Relaxed crystal structures

Mn2FeSi (F-43m), no spin, relaxed in r2SCAN:
{"group": "F-43m", "cell": {"a": 5.499}, "sites": [["Mn", "4a", 0, 0, 0], ["Fe", "4b", 0.5, 0.5, 0.5], ["Mn", "4c", 0.25, 0.25, 0.25], ["Si", "4d", 0.75, 0.75, 0.75]]}

MnFeBeSi (I-4m2), relaxed in r2SCAN:
{"group": "I-4m2", "cell": {"a": 3.944, "c": 5.229}, "sites": [["Mn", "2a", 0, 0, 0], ["Fe", "2b", 0, 0, 0.5], ["Be", "2c", 0, 0.5, 0.25], ["Si", "2d", 0, 0.5, 0.75]]}

MnFeBeSi (F-43m), no spin, relaxed in r2SCAN:
{"group": "F-43m", "cell": {"a": 5.382}, "sites": [["Mn", "4a", 0, 0, 0], ["Fe", "4b", 0.5, 0.5, 0.5], ["Be", "4c", 0.25, 0.25, 0.25], ["Si", "4d", 0.75, 0.75, 0.75]]}

FeCoRhZn (F-43m), relaxed in r2SCAN:
{"group": "F-43m", "cell": {"a": 5.838}, "sites": [["Co", "4a", 0, 0, 0], ["Rh", "4b", 0.5, 0.5, 0.5], ["Fe", "4c", 0.25, 0.25, 0.25], ["Zn", "4d", 0.75, 0.75, 0.75]]}

FeRuZnSi (I-4m2), relaxed in r2SCAN:
{"group": "I-4m2", "cell": {"a": 3.931, "c": 6.447}, "sites": [["Fe", "2a", 0, 0, 0], ["Ru", "2b", 0, 0, 0.5], ["Zn", "2c", 0, 0.5, 0.25], ["Si", "2d", 0, 0.5, 0.75]]}

NbFeCoZn (F-43m), relaxed in r2SCAN:
{"group": "F-43m", "cell": {"a": 5.96}, "sites": [["Co", "4a", 0, 0, 0], ["Fe", "4b", 0.5, 0.5, 0.5], ["Nb", "4c", 0.25, 0.25, 0.25], ["Zn", "4d", 0.75, 0.75, 0.75]]}

MnFeCoB (F-43m), relaxed in r2SCAN:
{"group": "F-43m", "cell": {"a": 5.334}, "sites": [["Co", "4a", 0, 0, 0], ["Fe", "4b", 0.5, 0.5, 0.5], ["Mn", "4c", 0.25, 0.25, 0.25], ["B", "4d", 0.75, 0.75, 0.75]]}
